Relaxed structures from a DFT study of these cases:
- a (001) superlattice of anatase TiO2 and SnO2; 1 and 1 cation planes in turn, stress-free
- rutile SnO2; stress-free

They can include metastable forms, forms that only their symmetry keeps from distorting, and reference structures, such as a clean host or a free molecule. Many lattices were held, and may come from another functional. Learned potentials proposed many of the starting structures, and made any amorphous part.

A crystal, started in the anatase structure (SnTiO4), relaxed in PBEsol with the lattice free:
{"group": "I-4m2", "cell": {"a": 3.844, "c": 10.274}, "sites": [["O", "4e", 0, 0, 0.1935], ["O", "4f", 0, 0.5, 0.5429], ["Sn", "2d", 0, 0.5, 0.75], ["Ti", "2a", 0, 0, 0]]}

A crystal, started in the anatase structure (SnTiO4), relaxed in r2SCAN+rVV10 with the lattice free:
{"group": "I-4m2", "cell": {"a": 3.848, "c": 10.164}, "sites": [["O", "4e", 0, 0, 0.1956], ["O", "4f", 0, 0.5, 0.5418], ["Sn", "2d", 0, 0.5, 0.75], ["Ti", "2a", 0, 0, 0]]}

A crystal, started in the anatase structure (SnTiO4), relaxed in LDA with the lattice free:
{"group": "I-4m2", "cell": {"a": 3.811, "c": 10.208}, "sites": [["O", "4e", 0, 0, 0.1936], ["O", "4f", 0, 0.5, 0.5428], ["Sn", "2d", 0, 0.5, 0.75], ["Ti", "2a", 0, 0, 0]]}

A crystal, started in the rutile structure (SnO2), relaxed in PBEsol with the lattice free:
{"group": "P4_2/mnm", "cell": {"a": 4.769, "c": 3.211}, "sites": [["O", "4f", 0.1937, 0.1937, 0], ["Sn", "2b", 0, 0, 0.5]]}

A crystal, started in the rutile structure (SnO2), relaxed in r2SCAN+rVV10 with the lattice free:
{"group": "P4_2/mnm", "cell": {"a": 4.747, "c": 3.201}, "sites": [["O", "4f", 0.1942, 0.1942, 0], ["Sn", "2b", 0, 0, 0.5]]}

A crystal, started in the rutile structure (SnO2), relaxed in LDA with the lattice free:
{"group": "P4_2/mnm", "cell": {"a": 4.724, "c": 3.192}, "sites": [["O", "4f", 0.1939, 0.1939, 0], ["Sn", "2b", 0, 0, 0.5]]}
